Relaxed surfaces of ZnSnCu2O4 (C2/m)

Miller indices refer to the conventional cell with roughly a = 11.7 Å, b = 3.1 Å, c = 5.4 Å, beta = 99.0°. A slab's termination, or an adsorbate's site, needn't be the most stable one. Unless it was free, the lattice is the bulk crystal's, which may come from another functional.

A (111) slab (8 Cu, 16 O, 4 Sn and 4 Zn atoms), relaxed in r2SCAN:
32
Lattice="6.0585 0 0 0.0751 6.3062 0 0 0 23.2115" pbc="T T F"
O 0.369 0.038 7.174
O 0.588 3.258 7.205
Cu 2.336 3.312 7.714
Zn 5.588 1.697 7.799
Sn 5.446 4.753 7.768
Cu 2.184 6.215 7.782
O 4.126 3.216 8.092
O 3.979 6.22 8.239
O 5.595 1.578 9.828
O 5.743 4.809 9.809
Sn 4.323 0.038 10.276
Zn 4.369 3.191 10.288
Cu 1.447 4.835 10.349
Cu 1.276 1.544 10.421
O 3.202 4.795 10.842
O 3.064 1.581 10.884
O 4.86 0.074 12.327
O 4.797 3.167 12.369
Cu 0.589 0.111 12.791
Sn 3.6 1.618 12.935
Cu 0.494 3.127 12.862
Zn 3.63 4.771 12.923
O 2.328 0.077 13.383
O 2.256 3.152 13.402
O 4.019 1.741 14.973
O 3.873 4.746 15.12
Cu 5.814 1.747 15.43
Sn 2.552 3.209 15.443
Zn 2.41 6.264 15.412
Cu 5.663 4.65 15.497
O 1.496 1.618 16.037
O 1.352 4.704 16.007

A (10-1) slab (8 Cu, 16 O, 4 Sn and 4 Zn atoms), relaxed in r2SCAN:
32
Lattice="3.1591 0 0 0 12.0355 0 0 0 23.3669" pbc="T T F"
O 0 0.567 7.181
O 0 6.49 7.25
Cu 0 8.23 7.605
Sn 1.58 11.407 7.749
Zn 1.58 5.553 7.775
Cu 0 2.279 7.899
O 0 10.059 7.866
O 0 4.033 8.362
O 1.58 11.666 9.739
O 1.58 5.745 9.969
Cu 1.58 1.408 10.254
Sn 0 4.448 10.33
Cu 1.58 7.502 10.532
Zn 0 10.478 10.451
O 1.58 3.146 10.865
O 1.58 9.281 10.995
O 0 4.845 12.372
O 0 10.981 12.502
Cu 0 6.624 12.834
Zn 1.58 3.649 12.916
Sn 1.58 9.679 13.036
Cu 0 0.683 13.113
O 0 8.381 13.398
O 0 2.46 13.627
O 1.58 10.093 15.004
O 1.58 4.067 15.501
Cu 1.58 11.847 15.468
Sn 0 2.719 15.618
Zn 0 8.573 15.592
Cu 1.58 5.897 15.762
O 1.58 7.637 16.117
O 1.58 1.524 16.186
